Relaxed surfaces of Ca3Si2Te6 (P-31c)

Miller indices refer to the conventional cell with roughly a = 7.5 Å, c = 15.3 Å. A slab's termination, or an adsorbate's site, needn't be the most stable one. Unless it was free, the lattice is the bulk crystal's, which may come from another functional.

A (0001) slab (12 Ca, 8 Si and 24 Te atoms), relaxed in r2SCAN:
44
Lattice="7.4444 0 0 0 12.8941 0 0 0 30.7924" pbc="T T F"
Ca 3.74 10.693 8.039
Te 1.167 2.069 9.355
Te 4.923 4.449 9.43
Te 1.329 6.475 9.437
Te 5.078 12.883 9.544
Te 4.936 8.504 9.627
Te 1.164 10.777 9.551
Si 0.08 0.062 10.285
Si 3.647 6.384 10.32
Ca 3.666 2.253 11.283
Ca 7.432 4.316 11.325
Ca 0.064 8.497 11.457
Ca 3.738 10.728 11.69
Si 0.007 0.028 12.642
Si 3.719 6.426 12.676
Te 6.214 2.107 13.308
Te 2.412 0.082 13.367
Te 2.472 4.354 13.392
Te 6.129 6.402 13.43
Te 6.32 10.808 13.409
Te 2.525 8.498 13.501
Ca 3.755 2.154 15.351
Ca 7.412 8.601 15.441
Te 1.198 2.051 17.291
Te 4.846 4.361 17.384
Te 1.31 6.529 17.425
Te 1.25 10.801 17.401
Te 5.038 12.849 17.362
Te 4.953 8.554 17.484
Si 0.004 12.873 18.116
Si 3.715 6.475 18.15
Ca 7.429 4.281 19.102
Ca 3.658 2.05 19.336
Ca 0.057 8.7 19.509
Ca 3.735 10.763 19.467
Si 3.642 6.51 20.507
Si 0.075 12.831 20.473
Te 6.23 2.057 21.165
Te 2.558 4.329 21.241
Te 6.088 6.436 21.248
Te 2.393 0.028 21.355
Te 2.556 8.516 21.438
Te 6.244 10.896 21.363
Ca 7.427 4.246 22.754

A (0001) slab (6 Ca, 4 Si and 12 Te atoms), relaxed in r2SCAN with the first 10 atoms held:
22
Lattice="7.4444 0 0 -3.7222 6.447 0 0 0 28.7929" pbc="T T F"
Ca 3.722 2.149 11.368
Ca 0 4.298 11.538
Si 0 0 12.636
Te 2.4 0.027 13.397
Te 6.221 2.065 13.397
Te 2.546 4.355 13.397
Ca 3.722 2.149 15.396
Te 5.044 0.027 17.396
Te 1.224 2.065 17.396
Te 4.899 4.355 17.396
Ca 0 4.298 7.877
Te 5.017 0.049 9.412
Te 1.257 2.078 9.412
Te 4.893 4.32 9.412
Si 0 0 10.248
Si 0 0 18.161
Ca 0 4.298 19.363
Ca 3.722 2.149 19.497
Si 0 0 20.507
Te -1.136 2.075 21.338
Te 2.493 4.426 21.338
Te -1.357 6.393 21.338

A (10-12) slab (18 Ca, 12 Si and 36 Te atoms), relaxed in r2SCAN with the first 30 atoms held:
66
Lattice="7.4444 0 0 0 20.3721 0 0 0 30.7027" pbc="T T F"
Ca 3.722 10.785 11.97
Ca 0 0.731 12.078
Te 4.946 7.933 12.522
Te 1.176 18.136 12.501
Te 2.546 2.206 13.21
Te 6.221 12.409 13.189
Ca 3.722 19.611 13.634
Ca 0 9.557 13.742
Te 1.322 6.643 14.1
Te 5.044 16.795 14.142
Ca 3.722 13.904 14.519
Si 3.722 7.215 14.603
Si 0 17.401 14.603
Te 6.221 0.756 14.983
Te 2.546 10.96 14.962
Te 4.899 5.302 15.741
Te 1.224 15.505 15.72
Si 3.722 9.046 16.1
Si 0 19.232 16.1
Ca 3.722 2.358 16.183
Te 6.122 9.618 16.603
Te 2.4 19.839 16.56
Ca 0 6.704 16.961
Ca 3.722 17.023 17.069
Te 1.224 3.852 17.514
Te 4.899 14.056 17.493
Te 2.499 8.329 18.18
Te 6.268 18.497 18.201
Ca 0 15.53 18.625
Ca 3.722 5.476 18.733
Te 4.743 1.636 7.331
Te 1.17 12.032 7.495
Ca 7.292 2.82 8.601
Ca 3.693 13.172 8.797
Te 1.321 0.179 9.148
Te 5.096 10.511 9.117
Si 3.723 1.043 9.477
Si 7.442 11.291 9.531
Te 2.227 4.641 9.717
Ca 7.233 17.785 9.831
Te 6.119 14.962 9.867
Te 1.172 9.367 10.772
Te 4.914 19.567 10.761
Si 3.539 2.885 10.966
Si 7.39 13.098 11.046
Te 5.975 3.551 11.308
Ca 0.078 6.407 11.304
Te 2.351 13.761 11.56
Te 5.093 2.501 19.143
Ca 7.367 9.854 19.399
Te 1.469 12.711 19.395
Si 0.054 3.164 19.657
Si 3.906 13.376 19.737
Te 6.272 6.894 19.931
Te 2.53 17.066 19.942
Te 1.326 1.3 20.836
Ca 0.212 18.849 20.872
Te 5.217 11.62 20.986
Si 0.003 4.97 21.172
Si 3.721 15.219 21.226
Te 2.348 5.751 21.586
Te 6.123 16.083 21.554
Ca 3.751 3.089 21.906
Ca 0.153 13.441 22.102
Te 6.274 4.23 23.208
Te 2.701 14.625 23.372

A (10-11) slab (12 Ca, 8 Si and 24 Te atoms), relaxed in r2SCAN:
44
Lattice="7.4444 0 0 3.7222 17.0391 0 0 0 26.3319" pbc="T T F"
Te 4.819 3.8 7.373
Te 9.906 16.029 7.875
Si 7.809 14.667 7.99
Ca 7.363 5.249 8.285
Te 8.448 12.158 8.323
Te 2.342 7.307 8.772
Ca 3.659 13.559 9.218
Te 1.404 2.934 9.558
Si 3.824 3.754 9.611
Te 6.178 15.41 9.792
Ca 7.626 9.258 9.928
Si 3.606 5.938 10.502
Te 4.969 11.022 10.532
Ca 7.393 0.339 10.603
Te 6.041 6.668 10.718
Ca 7.436 12.962 11.198
Te 5.007 2.316 11.341
Te 9.931 14.718 11.94
Ca 7.455 4.145 12.243
Te 8.797 10.353 12.521
Si 3.754 11.055 12.743
Te 2.568 5.898 12.814
Te 1.155 1.384 13.518
Si 3.69 13.266 13.589
Te 6.092 13.968 13.811
Ca 3.712 3.137 14.089
Te 4.958 9.603 14.392
Te 6.16 4.966 14.991
Ca 7.453 11.359 15.134
Te 5.126 0.614 15.614
Ca 3.774 6.942 15.729
Si 7.561 1.344 15.83
Te 9.919 13.299 15.8
Ca 7.263 15.062 16.404
Te 8.711 8.91 16.54
Si 7.342 3.528 16.721
Te 2.318 4.347 16.774
Ca 3.786 10.762 17.114
Te 5.103 17.014 17.56
Ca 3.804 2.033 18.046
Te 6.44 12.163 18.009
Si 7.08 9.654 18.342
Te 4.983 8.292 18.457
Te 6.347 3.482 18.959
